Relaxed structures: Im-3m Nb(111) on Cmce KO(111)

2 cells of Nb(111) on 1 of KO(111), with [10-1] along [1-10]; the film is strained by +3.3% and −0.9% in the plane and −1.8% along its normal. The learned potential PET-MAD placed the film on the substrate, for up to three pairs of terminations. DFT then relaxed up to 6 Å on each side of the interface, with the rest of the substrate held and the rest of the film rigid, and the same atoms of each slab alone.

The interface (K20Nb26O20), relaxed in r2SCAN+rVV10:
66
Lattice="4.8002 0 0 -0.175 8.017 0 0 0 44.8" pbc="T T F"
K 3.811 3.9 6.993
O 1.415 4.815 7.549
K 2.187 7.412 7.506
O 3.83 1.532 8.139
O 4.706 0.316 8.283
K 1.419 2.437 8.805
O 2.272 5.035 8.777
K -0.103 5.983 9.498
K 3.908 1.014 10.722
O 1.521 1.936 11.419
K 2.344 4.49 11.413
O 3.834 6.648 11.942
O -0.083 5.428 12.094
O 2.404 2.13 12.624
K 1.424 7.585 12.63
K 0.014 3.055 13.328
K 3.911 6.15 14.552
K 2.502 1.62 15.249
O 1.521 7.075 15.255
O 4.009 3.777 15.786
O 0.092 2.557 15.937
K 1.599 4.715 16.474
O 2.404 7.276 16.468
K 0.189 0.185 17.171
K 4.086 3.279 18.395
O 1.696 4.205 19.099
K 2.502 6.767 19.093
O 4.184 0.907 19.629
O 0.023 7.662 19.787
K 1.764 1.816 20.27
O 2.603 4.445 20.292
K 0.227 5.269 20.935
K 4.154 0.491 22.181
O 1.659 1.417 22.742
K 2.934 3.547 23.386
K 1.977 7.256 24.407
O 0.626 4.894 24.797
K 0.71 2.266 24.887
O 4.36 5.922 24.871
O 3.179 1.453 25.319
Nb 0.106 5.394 26.828
Nb 3.021 1.385 27.129
Nb 2.753 4.067 27.948
Nb 0.355 7.982 28.003
Nb 0.446 2.721 28.695
Nb 2.717 6.684 28.699
Nb 0.314 5.361 29.694
Nb 2.881 1.362 29.794
Nb 2.783 4.019 30.648
Nb 0.328 7.99 30.665
Nb 0.426 2.646 31.596
Nb 2.742 6.64 31.616
Nb 2.859 1.288 32.531
Nb 0.371 5.297 32.531
Nb 2.811 3.948 33.465
Nb 0.323 7.957 33.465
Nb 0.449 2.6 34.404
Nb 2.762 6.609 34.404
Nb 2.88 1.258 35.304
Nb 0.392 5.266 35.304
Nb 2.824 3.928 36.355
Nb 0.336 7.937 36.355
Nb 0.462 2.585 37.144
Nb 2.775 6.593 37.144
Nb 2.895 1.237 37.826
Nb 0.407 5.246 37.826

The strained slab of Im-3m Nb(111) alone (Nb26), relaxed in r2SCAN+rVV10:
26
Lattice="4.8002 0 0 -0.175 8.017 0 0 0 24" pbc="T T F"
Nb 2.89 1.316 6.725
Nb 0.402 5.324 6.725
Nb 2.837 3.971 7.426
Nb 0.35 7.98 7.426
Nb 0.474 2.627 8.185
Nb 2.787 6.635 8.185
Nb 2.901 1.304 9.248
Nb 0.413 5.312 9.248
Nb 2.843 3.972 10.151
Nb 0.356 7.981 10.151
Nb 0.479 2.622 11.075
Nb 2.792 6.631 11.075
Nb 2.911 1.289 11.999
Nb 0.423 5.298 11.999
Nb 2.862 3.949 12.933
Nb 0.375 7.958 12.933
Nb 0.501 2.601 13.872
Nb 2.814 6.61 13.872
Nb 2.932 1.259 14.772
Nb 0.444 5.267 14.772
Nb 2.875 3.929 15.823
Nb 0.388 7.938 15.823
Nb 0.514 2.586 16.611
Nb 2.827 6.595 16.611
Nb 2.947 1.238 17.294
Nb 0.459 5.247 17.294
